Relaxed structures from a DFT study of an O vacancy holding one H in amorphous In-Zn oxide (In:Zn = 1:1)

They can include metastable forms and reference structures, such as a clean host or a free molecule. Learned potentials proposed many of the starting structures, and made any amorphous part.

A periodic cell (HIn36O89Zn36, charge -1), relaxed in HSE06:
162
Lattice="12.7836 0 0 0 12.7836 0 0 0 12.7836" pbc="T T T"
O 2.147 3.767 0.249
O 8.16 5.298 0.193
O 5.33 6.912 0.22
In 10.308 5.617 0.307
Zn 8.689 0.801 0.481
O 10.733 1.046 0.547
Zn 0.993 2.253 0.523
In 7.488 7.274 0.493
O 9.68 7.716 0.525
Zn 6.045 2.481 0.554
Zn 1.488 10.248 0.631
In 4.19 12.48 0.551
O 12.157 6.367 0.767
Zn 5.539 9.71 0.841
O 2.428 6.709 0.925
O 7.953 2.645 1.027
O 10.812 10.385 1.102
In 11.649 8.368 1.154
Zn 10.74 2.882 1.283
In 1.026 5.173 1.362
In 8.732 10.387 1.463
In 11.865 12.354 1.508
O 5.374 4.008 1.607
O 7.192 9.028 1.638
O 2.823 11.28 1.56
O 12.561 3.442 1.66
O 8.578 12.414 1.945
O 0.704 0.905 2.004
O 4.223 8.741 1.952
O 5.532 11.506 2.012
In 7.769 4.456 2.15
O 0.633 9.211 2.085
O 3.741 1.084 2.197
O 9.988 4.481 2.204
Zn 4.96 6.834 2.209
O 6.947 6.487 2.591
In 2.297 7.914 2.686
In 3.933 3.099 2.823
In 2.162 12.602 3.106
O 2.053 3.744 3.157
O 0.841 6.383 3.185
In 4.257 10.332 3.307
In 5.733 0.369 3.352
O 11.465 11.736 3.447
In 0.282 2.506 3.493
O 11.133 8.355 3.539
Zn 7.063 8.226 3.609
Zn 12.3 9.979 3.637
O 3.674 6.49 3.674
O 8.662 10.165 3.737
O 11.01 1.926 3.83
In 9.397 12.22 3.781
O 5.489 2.321 3.958
O 8.201 4.032 4.148
In 10.284 3.858 4.298
In 11.952 6.667 4.41
O 2.752 9.262 4.408
O 4.357 12.081 4.493
O 7.364 12.621 4.544
O 5.645 9.29 4.582
In 1.721 5.238 4.721
O 12.517 4.256 4.804
Zn 9.715 8.877 4.798
Zn 7.002 10.666 4.88
Zn 1.69 10.904 5.018
H 0.953 1.572 5.068
Zn 6.69 3.246 5.112
Zn 8.092 5.843 5.143
O 10.211 5.86 5.165
Zn 4.477 5.816 5.268
O 8.079 7.837 5.36
O 6.223 5.154 5.465
O 0.027 10.024 5.609
Zn 11.031 1.201 5.675
O 3.263 4.329 5.651
Zn 4.06 8.573 5.763
O 9.825 12.451 5.765
O 0.586 6.749 5.918
Zn 11.29 11.127 6.316
Zn 4.15 12.651 6.297
O 10.465 2.962 6.376
O 2.321 11.854 6.61
In 7.893 0.115 6.651
O 7.295 2.25 6.677
Zn 0.735 8.513 6.708
O 10.212 9.504 6.71
Zn 12.204 3.835 6.767
O 7.459 10.771 6.762
O 4.767 7.079 6.93
O 12.096 0.124 7.012
In 1.305 0.875 7.005
O 8.338 5.006 7.144
Zn 10.059 6.007 7.139
O 5.832 0.013 7.231
O 3.475 1.512 7.332
O 2.634 8.889 7.325
In 8.157 8.912 7.315
O 0.915 2.902 7.55
In 6.287 5.534 7.499
In 2.939 3.643 7.591
Zn 5.63 1.917 7.711
In 8.898 3.039 7.786
O 5.08 3.895 8.043
O 11.529 5.154 8.115
O 2.343 5.609 8.051
Zn 2.444 10.68 8.13
O 9.171 0.931 8.231
O 9.269 7.383 8.273
Zn 6.086 11.159 8.354
Zn 10.752 8.73 8.533
Zn 11.154 0.687 8.603
In 3.362 7.328 8.55
O 12.609 8.143 8.579
In 0.507 6.077 8.849
O 6.797 9.291 8.914
O 4.141 11.374 8.997
O 1.45 0.597 9.146
In 3.537 0.739 9.483
O 6.618 5.989 9.455
O 11.48 2.303 9.622
Zn 8.569 6.002 9.612
O 5.398 1.645 9.699
Zn 0.737 2.504 9.669
O 8.927 3.951 9.689
O 2.909 2.965 9.785
O 1.412 10.623 9.792
O 7.263 11.951 9.828
Zn 8.982 0.096 10.02
In 4.915 3.739 10.105
Zn 6.196 7.758 10.052
O 9.867 9.595 10.073
In 11.057 4.305 10.152
O 1.826 7.139 10.23
O 4.315 8.228 10.194
O 0.398 4.515 10.297
O 10.923 12.477 10.422
In 0.719 8.835 10.53
In 7.578 10.128 10.81
In 3.794 10.34 10.791
Zn 6.503 0.604 10.932
O 10.163 6.133 10.855
In 1.042 12.391 10.969
Zn 2.147 4.28 11.199
O 3.87 5.277 11.181
Zn 9.873 8.01 11.265
O 7.677 8.075 11.341
O 8.353 1.339 11.401
O 3.156 12.409 11.424
Zn 11.297 1.466 11.468
O 0.503 1.536 11.59
In 8.32 3.45 11.716
O 6.211 3.681 11.679
In 10.829 10.738 11.661
O 11.894 8.857 11.786
In 3.339 7.265 11.934
O 5.567 10.409 11.866
O 2.412 9.257 11.997
O 10.447 3.632 12.138
O 8.779 11.034 12.229
O 5.709 0.8 12.648
O 0.086 11.469 12.572
Zn 5.128 5.019 12.711

A periodic cell (HIn36O89Zn36, charge +1), relaxed in r2SCAN:
162
Lattice="12.7836 0 0 0 12.7836 0 0 0 12.7836" pbc="T T T"
Zn 4.839 4.965 0.206
O 8.115 5.232 0.305
Zn 8.486 0.755 0.439
O 2.123 3.847 0.368
In 4.646 12.057 0.356
In 10.273 5.588 0.461
O 5.323 6.921 0.522
O 9.654 7.666 0.532
O 10.67 1.008 0.595
Zn 0.983 2.3 0.555
Zn 5.679 2.261 0.648
In 7.536 7.222 0.558
Zn 5.302 8.998 0.638
Zn 1.689 10.249 0.814
O 2.226 6.798 0.901
O 7.615 2.565 1.112
O 10.593 10.481 1.111
Zn 10.764 2.8 1.321
In 11.515 8.541 1.265
In 0.945 5.276 1.422
In 8.37 10.577 1.479
O 2.942 11.597 1.52
In 11.889 12.322 1.517
O 11.909 6.421 1.559
O 7.046 8.977 1.627
O 12.597 3.513 1.762
O 3.773 9.046 1.75
O 0.684 0.921 1.962
O 4.391 1.504 1.978
O 5.129 4.443 2.123
O 5.789 11.508 2.104
O 8.421 12.587 2.06
In 7.721 4.319 2.234
O 0.613 9.264 2.175
O 9.943 4.298 2.271
Zn 5.223 6.433 2.523
O 7.229 6.458 2.834
In 2.325 7.914 2.768
In 2.558 0.353 2.868
In 4.28 10.459 3.186
In 5.933 0.492 3.276
In 4.001 3.189 3.432
O 1.14 6.183 3.417
In 0.219 2.472 3.526
O 11.062 8.47 3.529
O 11.45 11.751 3.465
Zn 7.111 8.412 3.592
Zn 12.308 10.023 3.728
O 8.577 10.176 3.722
In 9.419 12.233 3.811
O 2.231 2.18 3.886
O 3.994 6.977 3.893
H 1.324 12.016 3.92
O 11.045 1.847 3.961
In 11.84 6.6 3.978
O 8.168 3.935 4.228
O 4.132 12.365 4.222
O 5.48 2.202 4.449
In 10.235 3.787 4.402
O 2.767 9.42 4.387
O 5.634 9.43 4.514
O 7.394 12.663 4.64
Zn 8.003 5.97 4.793
Zn 9.693 8.92 4.84
O 12.555 4.122 4.922
Zn 6.986 10.746 4.921
O 10.139 5.851 5.028
Zn 1.703 10.899 5.063
Zn 6.766 3.267 5.334
Zn 4.448 5.782 5.324
O 3.181 4.323 5.391
In 1.424 5.439 5.422
O 8.043 7.89 5.382
O 6.245 5.201 5.476
Zn 4.136 8.466 5.482
O 12.768 10.125 5.669
Zn 10.977 1.164 5.815
O 9.817 12.4 5.837
O 0.061 6.933 5.86
Zn 4.172 0.034 6.101
Zn 11.236 11.118 6.38
O 10.383 2.919 6.458
O 2.393 11.903 6.574
In 7.88 0.118 6.751
Zn 0.495 8.58 6.763
O 10.157 9.5 6.759
O 7.403 10.772 6.814
O 7.316 2.247 6.872
Zn 12.093 3.724 6.919
O 4.698 7.08 6.934
Zn 9.998 6.027 7.015
O 12.128 0.13 7.082
O 5.756 0.033 7.185
In 1.341 0.788 7.219
O 2.414 8.87 7.287
In 8.081 8.886 7.332
O 3.466 1.539 7.372
O 8.347 4.98 7.369
O 0.914 2.837 7.476
In 6.319 5.585 7.512
In 2.916 3.625 7.584
O 2.048 5.649 7.645
Zn 5.576 1.951 7.703
In 8.899 3.013 7.984
O 4.984 3.991 8.002
O 11.41 5.116 8.147
Zn 2.469 10.649 8.054
O 9.215 0.883 8.31
O 9.213 7.348 8.295
Zn 6.013 11.133 8.296
In 3.231 7.362 8.453
Zn 10.625 8.734 8.592
Zn 11.172 0.647 8.69
O 12.473 8.179 8.663
In 0.344 6.096 8.883
O 6.705 9.22 8.938
O 4.136 11.359 8.953
O 1.499 0.646 9.304
In 3.617 0.734 9.543
O 6.497 5.842 9.571
Zn 8.548 5.919 9.565
O 5.423 1.786 9.696
O 11.482 2.297 9.675
Zn 0.739 2.509 9.799
O 2.896 3.109 9.792
O 1.471 10.637 9.787
O 7.237 11.925 9.756
O 8.839 3.928 9.886
Zn 8.987 0.004 10.071
In 4.967 3.931 10.133
O 1.763 7.131 10.123
Zn 6.125 7.676 10.075
O 4.236 8.176 10.179
O 9.745 9.59 10.159
In 10.994 4.273 10.276
O 0.369 4.527 10.351
In 0.633 8.891 10.548
O 10.922 12.44 10.483
In 3.685 10.284 10.7
Zn 6.584 0.69 10.776
In 7.529 10.096 10.789
O 10.161 6.114 10.943
In 1.114 12.377 11.115
Zn 2.124 4.276 11.271
O 3.81 5.338 11.33
Zn 9.852 7.971 11.292
O 8.436 1.39 11.375
O 7.552 8.053 11.397
O 3.26 12.393 11.412
Zn 11.24 1.425 11.529
O 0.472 1.547 11.661
In 10.728 10.736 11.745
In 8.151 3.435 11.875
In 3.172 7.275 11.907
O 11.813 8.803 11.856
O 5.94 3.631 11.955
O 2.303 9.256 11.995
O 5.386 10.303 11.98
O 8.603 11.159 12.233
O 10.422 3.648 12.275
O 6.059 0.58 12.572
O 0.123 11.378 12.645

A periodic cell (HIn36O89Zn36, charge +1), relaxed in HSE06:
162
Lattice="12.7836 0 0 0 12.7836 0 0 0 12.7836" pbc="T T T"
Zn 4.857 4.993 0.195
O 8.123 5.241 0.3
O 2.096 3.873 0.355
In 10.275 5.598 0.442
In 4.637 12.043 0.377
Zn 8.516 0.801 0.476
O 5.36 6.927 0.54
In 7.547 7.229 0.531
O 9.665 7.664 0.516
O 10.688 1.031 0.594
Zn 0.991 2.309 0.563
Zn 5.679 2.276 0.678
Zn 5.316 8.997 0.663
Zn 1.696 10.243 0.815
O 2.254 6.796 0.901
O 7.622 2.593 1.112
O 10.631 10.452 1.092
In 11.545 8.524 1.244
Zn 10.798 2.833 1.307
In 0.949 5.294 1.416
In 8.456 10.536 1.444
O 11.924 6.421 1.499
O 2.925 11.613 1.522
In 11.885 12.339 1.513
O 7.091 8.983 1.607
O 12.615 3.531 1.777
O 3.771 9.06 1.763
O 0.674 0.931 1.971
O 4.374 1.508 2.012
O 8.491 12.525 2.022
O 5.085 4.427 2.116
O 5.745 11.538 2.144
In 7.778 4.336 2.227
O 0.626 9.244 2.167
O 9.963 4.321 2.272
Zn 5.243 6.4 2.527
O 7.242 6.444 2.841
In 2.344 7.907 2.764
In 2.525 0.342 2.884
In 4.265 10.462 3.197
In 5.855 0.489 3.332
In 3.989 3.175 3.423
O 1.129 6.192 3.41
O 11.432 11.748 3.438
In 0.225 2.494 3.528
O 11.072 8.454 3.512
Zn 7.147 8.424 3.566
Zn 12.307 10.025 3.704
O 8.593 10.164 3.716
In 9.403 12.208 3.804
O 2.222 2.183 3.873
O 4.001 6.952 3.891
H 1.314 11.988 3.912
O 11.067 1.883 3.968
In 11.851 6.611 3.992
O 8.178 3.936 4.219
O 4.086 12.355 4.255
In 10.24 3.796 4.405
O 2.788 9.403 4.398
O 5.453 2.214 4.471
O 5.655 9.43 4.479
O 7.381 12.669 4.618
Zn 7.992 5.973 4.792
Zn 9.709 8.914 4.835
O 12.567 4.128 4.933
Zn 7 10.743 4.909
O 10.155 5.846 5.021
Zn 1.72 10.875 5.093
Zn 6.774 3.264 5.323
Zn 4.445 5.758 5.339
O 3.159 4.325 5.411
In 1.419 5.437 5.418
O 8.054 7.895 5.375
Zn 4.198 8.429 5.428
O 6.248 5.196 5.502
O 12.76 10.123 5.648
Zn 10.965 1.174 5.805
O 0.075 6.931 5.847
O 9.802 12.417 5.813
Zn 4.142 0.032 6.137
Zn 11.238 11.136 6.367
O 10.374 2.925 6.462
O 2.36 11.913 6.605
In 7.867 0.123 6.73
O 10.16 9.518 6.75
Zn 0.483 8.578 6.76
O 7.415 10.78 6.801
O 7.3 2.244 6.877
Zn 12.091 3.722 6.922
O 4.679 7.076 6.931
Zn 9.996 6.012 7.014
O 12.113 0.144 7.085
O 5.753 0.024 7.19
In 1.321 0.79 7.251
O 2.365 8.877 7.337
In 8.093 8.895 7.309
O 3.457 1.538 7.399
O 8.341 4.973 7.386
O 0.915 2.827 7.47
In 6.307 5.562 7.527
In 2.902 3.625 7.597
Zn 5.567 1.942 7.724
O 2.036 5.649 7.654
In 8.886 3.009 7.975
O 4.968 3.989 8.04
O 11.415 5.114 8.149
Zn 2.445 10.65 8.083
O 9.193 0.885 8.304
O 9.213 7.358 8.26
Zn 6.032 11.135 8.308
In 3.215 7.367 8.439
Zn 10.627 8.726 8.569
Zn 11.149 0.656 8.695
O 12.47 8.159 8.67
In 0.341 6.091 8.886
O 6.738 9.232 8.922
O 4.132 11.333 8.966
O 1.516 0.641 9.321
In 3.621 0.666 9.527
O 6.517 5.879 9.547
Zn 8.55 5.913 9.539
O 5.378 1.757 9.715
O 11.496 2.297 9.688
Zn 0.751 2.511 9.819
O 2.858 3.152 9.789
O 1.443 10.648 9.809
O 7.228 11.921 9.788
O 8.846 3.906 9.88
Zn 8.967 0.033 10.084
O 1.756 7.128 10.124
Zn 6.12 7.697 10.06
In 4.911 3.886 10.155
O 4.221 8.177 10.164
O 9.775 9.579 10.151
In 10.986 4.266 10.273
O 0.342 4.547 10.359
In 0.638 8.887 10.527
O 10.901 12.439 10.482
In 3.694 10.274 10.72
Zn 6.559 0.678 10.815
In 7.597 10.08 10.753
O 10.15 6.107 10.917
In 1.135 12.376 11.134
Zn 2.104 4.318 11.269
O 3.813 5.353 11.329
Zn 9.89 7.964 11.286
O 8.399 1.397 11.399
O 7.54 8.071 11.391
O 3.259 12.372 11.409
Zn 11.269 1.401 11.525
O 0.491 1.537 11.67
In 10.757 10.732 11.731
O 11.836 8.81 11.842
In 8.144 3.446 11.866
O 5.937 3.639 11.943
In 3.145 7.275 11.884
O 2.299 9.248 11.983
O 5.353 10.309 12.013
O 8.647 11.116 12.209
O 10.41 3.673 12.274
O 5.996 0.601 12.593
O 0.112 11.4 12.645

A periodic cell (HIn36O89Zn36, charge +1), relaxed in r2SCAN:
162
Lattice="12.7836 0 0 0 12.7836 0 0 0 12.7836" pbc="T T T"
Zn 8.495 0.529 0.204
Zn 5.891 2.134 0.225
O 8.1 5.231 0.243
O 5.334 7.091 0.205
In 4.721 12.124 0.287
In 10.287 5.529 0.498
In 7.615 7.276 0.544
O 9.723 7.631 0.583
Zn 5.388 9.131 0.597
O 10.733 0.956 0.667
O 2.252 3.743 0.689
Zn 0.956 2.24 0.871
Zn 1.652 10.25 0.851
O 7.654 2.533 1.014
O 2.205 6.716 0.973
O 10.653 10.486 1.204
O 4.379 1.343 1.315
In 11.546 8.504 1.35
O 3.026 11.463 1.539
Zn 10.785 2.682 1.562
O 7.131 9.05 1.588
In 8.49 10.592 1.569
In 11.952 12.304 1.623
O 5.367 4.683 1.713
In 0.95 5.196 1.669
O 11.918 6.352 1.657
O 4.077 8.797 1.936
O 5.785 11.568 2.084
O 8.383 12.673 2.061
O 0.798 0.764 2.218
O 12.681 3.371 2.169
In 7.612 4.308 2.198
In 4.072 3.231 2.271
O 9.917 4.273 2.264
Zn 5.149 6.661 2.275
O 0.647 9.272 2.257
O 7.153 6.541 2.648
In 2.811 0.425 2.707
In 2.339 7.882 2.791
In 6.434 0.607 2.852
In 4.306 10.471 3.193
O 2.66 2.41 3.436
O 5.766 2.456 3.472
Zn 7.14 8.317 3.54
O 11.05 8.495 3.549
O 1.094 6.257 3.585
O 11.489 11.81 3.584
O 10.449 1.722 3.666
O 3.985 6.756 3.823
Zn 12.31 10.039 3.805
O 8.664 10.287 3.751
In 9.451 12.409 3.881
H 11.262 1.296 3.987
In 0.661 2.456 4.019
In 11.758 6.6 4.019
O 8.13 4.029 4.211
O 3.899 12.302 4.229
In 10.206 3.796 4.402
O 2.895 9.253 4.429
O 5.721 9.396 4.415
O 7.357 12.723 4.612
Zn 7.014 10.769 4.831
Zn 9.67 8.951 4.856
Zn 6.576 3.197 5.041
O 12.432 4.171 5.009
Zn 4.223 5.291 5.001
Zn 7.975 5.867 5.053
O 10.107 5.85 5.086
Zn 4.421 8.171 5.265
O 6.026 5.099 5.421
O 8.024 7.867 5.367
O 2.784 4.271 5.618
In 1.248 5.604 5.649
Zn 1.912 10.275 5.65
O 12.74 10.106 5.712
O 9.749 12.399 5.928
O 12.589 7.003 5.985
Zn 4.027 12.705 6.103
Zn 11.209 11.145 6.401
O 10.287 2.988 6.45
In 1.146 0.982 6.551
O 2.242 11.918 6.613
In 7.712 0.125 6.723
O 7.068 2.314 6.678
O 7.304 10.755 6.746
Zn 10.571 1.125 6.819
O 10.144 9.492 6.797
Zn 12.014 3.752 6.981
O 4.63 7.196 6.958
Zn 0.181 8.588 6.983
O 8.187 5.151 7.113
Zn 10.029 6.089 7.073
O 5.622 0.003 7.157
O 12.107 0.012 7.269
O 3.34 1.56 7.341
In 8.04 8.897 7.309
In 6.099 5.668 7.443
O 2.094 9.075 7.457
Zn 5.392 1.964 7.595
O 0.779 2.86 7.679
In 2.753 3.659 7.674
In 8.613 3.205 7.818
O 1.948 5.781 7.798
O 4.84 4.029 7.99
O 9.036 1.107 8.133
O 11.403 5.147 8.247
O 9.179 7.37 8.335
Zn 2.202 10.906 8.266
Zn 5.968 11.109 8.294
In 3.14 7.533 8.428
Zn 10.547 8.769 8.674
O 12.375 8.177 8.876
O 6.726 9.286 8.96
O 4.071 11.364 8.963
Zn 12.093 0.366 9.136
In 0.318 6.112 9.124
O 1.321 0.584 9.389
In 3.487 0.726 9.43
O 6.478 5.929 9.494
O 5.364 1.72 9.606
O 7.458 11.939 9.591
Zn 8.492 6.025 9.661
Zn 9.234 0.182 9.824
O 11.528 2.218 9.782
Zn 0.764 2.567 9.816
O 8.838 4.02 9.765
O 2.838 3.012 9.883
O 1.439 10.697 10.029
In 4.883 3.844 10.061
Zn 6.123 7.749 10.088
O 1.765 7.19 10.247
O 4.216 8.208 10.16
In 10.984 4.223 10.258
O 9.794 9.625 10.268
Zn 6.701 0.678 10.531
O 0.394 4.519 10.547
O 11.006 12.426 10.568
In 0.656 8.912 10.7
In 3.694 10.277 10.728
In 7.643 10.175 10.774
O 10.191 6.089 10.998
O 8.568 1.407 11.22
O 3.805 5.247 11.334
Zn 9.927 7.959 11.349
O 7.648 8.086 11.361
O 3.34 12.444 11.416
In 1.232 12.493 11.355
Zn 2.155 4.149 11.521
Zn 11.284 1.536 11.662
O 6.109 3.595 11.706
In 8.303 3.412 11.823
In 10.784 10.765 11.838
O 0.547 1.634 11.89
O 5.451 10.36 11.917
In 3.216 7.222 11.962
O 11.836 8.817 11.983
O 2.398 9.231 12.123
O 10.485 3.588 12.296
O 8.672 11.226 12.314
O 6.36 0.384 12.387
Zn 5.359 5.17 12.6
O 0.173 11.385 12.751

A periodic cell (HIn36O89Zn36, charge +1), relaxed in HSE06:
162
Lattice="12.7836 0 0 0 12.7836 0 0 0 12.7836" pbc="T T T"
Zn 8.5 0.524 0.205
O 8.113 5.241 0.239
Zn 5.89 2.16 0.252
O 5.328 7.061 0.331
In 4.709 12.13 0.294
In 10.291 5.536 0.483
In 7.612 7.278 0.547
O 2.083 3.815 0.57
O 9.722 7.628 0.576
Zn 5.361 9.114 0.649
O 10.716 0.951 0.662
Zn 0.923 2.276 0.85
Zn 1.722 10.213 0.864
O 7.668 2.545 1.026
O 2.204 6.735 0.97
O 10.658 10.465 1.178
In 11.564 8.502 1.327
O 4.428 1.389 1.398
O 2.983 11.577 1.479
Zn 10.792 2.684 1.56
In 0.936 5.21 1.647
O 11.916 6.36 1.631
O 7.132 9.049 1.59
In 8.522 10.563 1.55
In 11.964 12.312 1.587
O 5.424 4.589 1.757
O 3.879 8.999 1.846
O 5.732 11.582 2.108
O 8.379 12.634 2.057
O 0.768 0.797 2.215
O 12.649 3.382 2.199
In 7.707 4.319 2.185
O 0.648 9.259 2.244
O 9.933 4.29 2.26
Zn 5.233 6.522 2.34
In 4.244 3.169 2.541
In 2.778 0.469 2.68
O 7.214 6.531 2.677
In 2.356 7.876 2.782
In 6.468 0.569 2.851
In 4.253 10.519 3.202
O 2.618 2.45 3.402
Zn 7.161 8.345 3.535
O 11.056 8.492 3.533
O 11.481 11.809 3.53
O 5.803 2.336 3.648
O 1.096 6.25 3.567
O 10.433 1.728 3.664
O 8.67 10.267 3.73
O 4.027 6.806 3.793
Zn 12.314 10.041 3.774
In 9.461 12.387 3.864
H 11.24 1.288 3.965
In 0.625 2.441 3.992
In 11.776 6.62 4.005
O 8.157 4.033 4.202
O 3.775 12.307 4.234
In 10.226 3.799 4.406
O 2.881 9.267 4.436
O 5.706 9.428 4.377
O 7.385 12.702 4.607
Zn 7.03 10.757 4.832
Zn 9.685 8.949 4.854
O 12.442 4.148 5.022
Zn 7.989 5.884 5.033
Zn 6.647 3.229 5.111
O 10.132 5.851 5.057
Zn 4.242 5.499 5.182
Zn 4.413 8.245 5.261
O 6.058 5.116 5.449
O 8.029 7.886 5.37
O 2.841 4.327 5.638
In 1.239 5.564 5.623
Zn 1.907 10.316 5.644
O 12.743 10.106 5.686
O 9.76 12.39 5.899
O 12.618 6.991 5.955
Zn 4.008 12.734 6.101
O 10.294 2.972 6.445
Zn 11.222 11.146 6.401
In 1.112 0.976 6.502
O 2.224 11.94 6.642
In 7.715 0.122 6.703
O 7.08 2.309 6.739
O 7.327 10.757 6.744
Zn 10.568 1.104 6.808
O 10.154 9.501 6.795
O 4.569 7.105 6.885
Zn 12.019 3.728 6.994
Zn 0.209 8.577 6.95
O 8.219 5.116 7.119
Zn 10.035 6.072 7.055
O 5.63 12.773 7.135
O 12.11 0.007 7.273
In 8.067 8.91 7.309
O 3.364 1.567 7.35
O 2.114 9.062 7.45
In 6.14 5.631 7.471
Zn 5.4 1.942 7.633
O 0.8 2.831 7.653
In 2.762 3.652 7.664
In 8.649 3.181 7.833
O 1.928 5.772 7.789
O 4.846 4.039 8.045
O 9.038 1.075 8.12
O 11.398 5.138 8.233
O 9.197 7.378 8.302
Zn 2.207 10.88 8.27
Zn 5.984 11.118 8.297
In 3.126 7.504 8.413
Zn 10.559 8.765 8.669
O 12.388 8.176 8.851
O 6.753 9.296 8.948
O 4.071 11.345 8.968
Zn 12.11 0.348 9.146
In 0.301 6.117 9.09
O 1.325 0.576 9.422
In 3.465 0.685 9.408
O 6.537 5.992 9.46
O 5.314 1.687 9.639
Zn 8.526 6.019 9.632
O 7.436 11.932 9.626
Zn 9.212 0.183 9.831
O 11.519 2.215 9.772
Zn 0.754 2.552 9.799
O 8.849 4 9.767
O 2.802 3.049 9.862
O 1.424 10.694 10.026
In 4.824 3.788 10.099
Zn 6.122 7.776 10.072
O 4.201 8.193 10.134
O 1.749 7.174 10.236
In 10.981 4.216 10.256
O 9.795 9.609 10.272
O 0.35 4.533 10.489
Zn 6.673 0.664 10.569
O 10.986 12.409 10.557
In 0.662 8.905 10.68
In 3.701 10.269 10.732
In 7.658 10.169 10.777
O 10.185 6.088 10.978
O 8.534 1.415 11.221
O 3.811 5.265 11.336
Zn 9.939 7.955 11.358
O 7.603 8.12 11.393
O 3.346 12.441 11.402
In 1.25 12.476 11.38
Zn 2.097 4.214 11.464
Zn 11.285 1.509 11.649
O 6.098 3.606 11.707
In 8.297 3.416 11.822
In 10.793 10.756 11.826
O 0.515 1.587 11.892
In 3.188 7.221 11.958
O 11.846 8.816 11.962
O 5.411 10.354 11.952
O 2.389 9.218 12.077
O 10.471 3.606 12.291
O 8.681 11.216 12.311
O 6.34 0.397 12.427
Zn 5.301 5.143 12.646
O 0.175 11.371 12.75

A periodic cell (HIn36O89Zn36, charge +1), relaxed in r2SCAN:
162
Lattice="12.7836 0 0 0 12.7836 0 0 0 12.7836" pbc="T T T"
Zn 4.944 5.053 0.163
Zn 8.512 0.476 0.298
O 2.005 3.836 0.264
O 8.101 5.145 0.323
In 4.67 12.025 0.322
Zn 5.588 2.281 0.507
Zn 0.825 2.365 0.499
In 10.302 5.49 0.486
O 5.418 6.97 0.509
O 10.642 0.908 0.597
In 7.591 7.21 0.614
O 9.676 7.62 0.611
Zn 5.351 8.979 0.613
Zn 1.602 10.262 0.759
O 2.408 6.676 1.016
O 10.709 10.398 1.142
O 12.072 6.329 1.154
In 11.612 8.39 1.284
Zn 10.662 2.694 1.372
O 2.921 11.53 1.48
In 11.934 12.291 1.517
O 7.279 2.343 1.588
In 1.025 5.15 1.58
O 7.101 9.067 1.627
In 8.617 10.472 1.556
O 4.101 1.826 1.707
O 12.449 3.403 1.763
O 3.931 9.031 1.856
O 0.729 0.922 2.001
O 5.286 4.56 2.05
O 8.426 12.54 2.065
O 0.653 9.271 2.18
O 9.835 4.234 2.258
In 7.599 4.314 2.26
O 5.518 11.947 2.301
In 2.691 0.55 2.43
Zn 5.228 6.524 2.508
In 2.364 7.934 2.744
O 7.246 6.535 2.836
In 6.558 0.859 2.945
In 4.007 3.354 3.231
O 1.981 3.803 3.244
In 4.241 10.574 3.189
O 0.95 6.443 3.438
O 11.601 11.742 3.482
In 0.209 2.431 3.567
O 11.092 8.393 3.575
Zn 7.148 8.454 3.568
Zn 12.334 9.969 3.739
O 8.714 10.265 3.748
In 9.595 12.415 3.804
O 10.869 1.741 3.909
O 3.982 6.908 3.918
O 5.401 2.184 4.237
O 8.09 3.953 4.257
O 3.434 12.49 4.28
In 10.152 3.757 4.384
In 11.829 6.633 4.383
O 2.897 9.4 4.407
O 5.712 9.589 4.418
O 7.52 0.021 4.602
Zn 7.958 5.971 4.839
Zn 7.098 10.881 4.83
H 2.63 12.224 4.771
O 12.371 4.158 4.853
Zn 9.694 8.942 4.858
In 1.5 5.149 5.012
O 10.053 5.846 5.133
Zn 6.616 3.259 5.288
Zn 4.422 8.405 5.312
Zn 4.368 5.769 5.436
O 8.003 7.934 5.365
O 6.178 5.211 5.48
O 3.234 4.246 5.614
O 12.712 9.938 5.7
Zn 1.837 10.211 5.711
Zn 11.047 1.157 5.838
O 9.868 12.373 5.862
Zn 4.175 0.166 6.145
O 0.254 6.626 6.128
O 10.395 2.906 6.438
Zn 11.24 11.076 6.435
O 2.353 11.904 6.548
In 7.91 0.147 6.717
O 7.291 2.258 6.802
O 10.143 9.46 6.799
O 7.382 10.811 6.768
Zn 12.07 3.818 6.881
O 4.738 7.211 6.906
Zn 0.32 8.399 6.918
O 12.131 0.065 7.125
In 1.299 0.885 7.117
Zn 9.922 6.024 7.112
O 5.76 0.054 7.154
O 8.287 4.976 7.298
In 8.023 8.915 7.311
O 3.444 1.569 7.386
O 2.212 9.021 7.424
O 0.878 2.936 7.534
In 6.31 5.614 7.523
Zn 5.609 1.978 7.739
In 2.922 3.682 7.682
In 8.88 3.037 7.916
O 2.272 5.69 7.919
O 5.047 3.979 8.03
O 11.365 5.142 8.183
Zn 2.394 10.842 8.213
O 9.183 0.913 8.294
O 9.1 7.361 8.335
Zn 6.01 11.164 8.301
In 3.244 7.475 8.438
Zn 11.161 0.648 8.684
Zn 10.531 8.706 8.658
In 0.412 6.048 8.822
O 12.367 8.116 8.75
O 6.702 9.273 8.962
O 4.132 11.408 9.001
O 1.474 0.653 9.239
In 3.576 0.83 9.576
O 6.466 5.888 9.594
O 5.444 1.792 9.712
O 11.405 2.304 9.653
Zn 0.654 2.508 9.732
Zn 8.491 5.979 9.665
O 2.958 3.065 9.835
O 8.819 3.964 9.811
O 7.254 11.92 9.784
O 1.409 10.662 9.881
Zn 8.984 0.03 10.031
In 5.003 3.966 10.136
Zn 6.114 7.729 10.114
In 10.987 4.304 10.238
O 1.719 7.152 10.19
O 4.216 8.21 10.198
O 9.731 9.586 10.239
O 0.363 4.487 10.288
O 10.887 12.448 10.485
In 0.604 8.868 10.563
In 3.679 10.289 10.732
Zn 6.569 0.679 10.767
In 7.59 10.105 10.823
O 10.076 6.084 10.99
In 1.089 12.426 11.088
Zn 2.115 4.27 11.225
O 3.845 5.33 11.344
O 8.413 1.408 11.394
Zn 9.907 7.953 11.378
O 7.559 8.071 11.442
O 3.244 12.428 11.436
Zn 11.163 1.472 11.524
O 0.395 1.543 11.625
In 8.199 3.463 11.766
In 10.783 10.749 11.761
O 6.034 3.634 11.935
In 3.091 7.234 11.915
O 11.806 8.81 11.881
O 2.313 9.243 12.035
O 5.405 10.323 11.997
O 10.376 3.543 12.231
O 8.66 11.213 12.307
O 6.103 0.552 12.589
O 0.125 11.399 12.629
